Relaxed point defects in NbRe (Cmmm)

Each is one defect in a periodic cell, named by the atoms that it adds and removes. Nearby atoms may have rearranged, and its site needn't be the most stable one. Unless it was free, the lattice is the bulk crystal's, which may come from another functional.

Fe in place of one Nb atom (FeNb23Re24, net moment 2.8 μB), relaxed in r2SCAN:
48
Lattice="9.5295 0 0 3.1765 0 -8.9887 0 9.0396 -4.4943" pbc="T T T"
Re 3.175 6.814 -11.249
Re 6.348 6.779 -11.242
Re 9.534 6.779 -11.243
Re 4.734 9.038 -11.25
Re 11.146 9.038 -11.244
Nb 4.749 2.239 -8.986
Nb 11.133 2.237 -8.987
Nb 7.942 2.256 -8.99
Nb 3.176 4.518 -8.999
Nb 6.354 4.527 -8.988
Nb 9.53 4.534 -8.979
Nb 4.765 6.784 -8.989
Nb 7.94 6.781 -8.989
Nb 11.118 6.785 -8.988
Nb 9.528 9.039 -8.999
Re 3.173 2.227 -6.757
Re 7.939 0.002 -6.743
Re 6.353 2.259 -6.747
Re 9.531 2.262 -6.747
Re 1.588 4.52 -6.742
Re 4.767 4.522 -6.744
Re 7.939 4.517 -6.739
Re 3.175 6.778 -6.736
Re 6.353 6.78 -6.736
Re 9.533 6.813 -6.727
Re 4.767 9.038 -6.74
Nb 3.178 0.001 -4.484
Nb 6.353 0 -4.494
Nb 1.588 2.254 -4.495
Nb 4.766 2.258 -4.494
Nb 7.941 2.256 -4.494
Nb 3.176 4.506 -4.504
Nb 6.352 4.512 -4.495
Nb 9.53 4.522 -4.484
Nb 1.573 6.803 -4.496
Nb 4.764 6.784 -4.493
Nb 7.957 6.801 -4.497
Re 1.56 0.001 -2.239
Re 7.972 0.002 -2.233
Re 9.531 2.225 -2.234
Re 3.172 2.261 -2.24
Re 6.358 2.26 -2.241
Re 1.596 4.52 -2.248
Re 4.765 4.52 -2.247
Re 7.934 4.519 -2.246
Fe 0 0 0
Nb 3.15 0.001 0
Nb 6.379 -0.001 0

Fe in place of one Re atom (FeNb24Re23, net moment 2.7 μB), relaxed in r2SCAN:
48
Lattice="9.5295 0 0 3.1765 0 -8.9887 0 9.0396 -4.4943" pbc="T T T"
Re 11.118 4.527 -11.236
Re 3.162 6.787 -11.235
Re 6.366 6.788 -11.237
Re 9.53 6.774 -11.237
Re 11.135 9.037 -11.235
Nb 9.532 0 -8.985
Nb 12.7 0 -8.982
Nb 4.767 2.25 -8.964
Nb 7.942 2.258 -8.995
Nb 11.116 2.258 -8.994
Nb 3.178 4.518 -8.99
Nb 6.351 4.522 -8.988
Nb 9.529 4.52 -8.989
Nb 4.762 6.79 -9.013
Nb 7.943 6.781 -8.983
Nb 11.117 6.782 -8.982
Fe 4.765 0 -6.742
Re 7.924 0.002 -6.742
Re 3.163 2.252 -6.741
Re 6.368 2.252 -6.743
Re 9.529 2.266 -6.741
Re 1.588 4.518 -6.74
Re 4.763 4.523 -6.743
Re 7.941 4.512 -6.741
Re 3.179 6.776 -6.741
Re 6.348 6.784 -6.741
Re 9.532 6.789 -6.742
Re 4.764 9.036 -6.747
Nb 3.169 0 -4.489
Nb 6.359 0 -4.501
Nb 9.527 0 -4.498
Nb 4.764 2.249 -4.516
Nb 1.587 2.258 -4.492
Nb 7.942 2.259 -4.487
Nb 3.176 4.52 -4.494
Nb 6.351 4.518 -4.496
Nb 9.531 4.522 -4.493
Nb 1.589 6.791 -4.473
Nb 4.766 6.781 -4.497
Nb 7.94 6.781 -4.501
Re 1.589 0.003 -2.242
Re 7.941 0 -2.247
Re 3.174 2.264 -2.248
Re 6.35 2.251 -2.247
Re 9.534 2.256 -2.247
Re 1.59 4.517 -2.245
Re 4.765 4.522 -2.249
Nb 3.184 0 -0.006
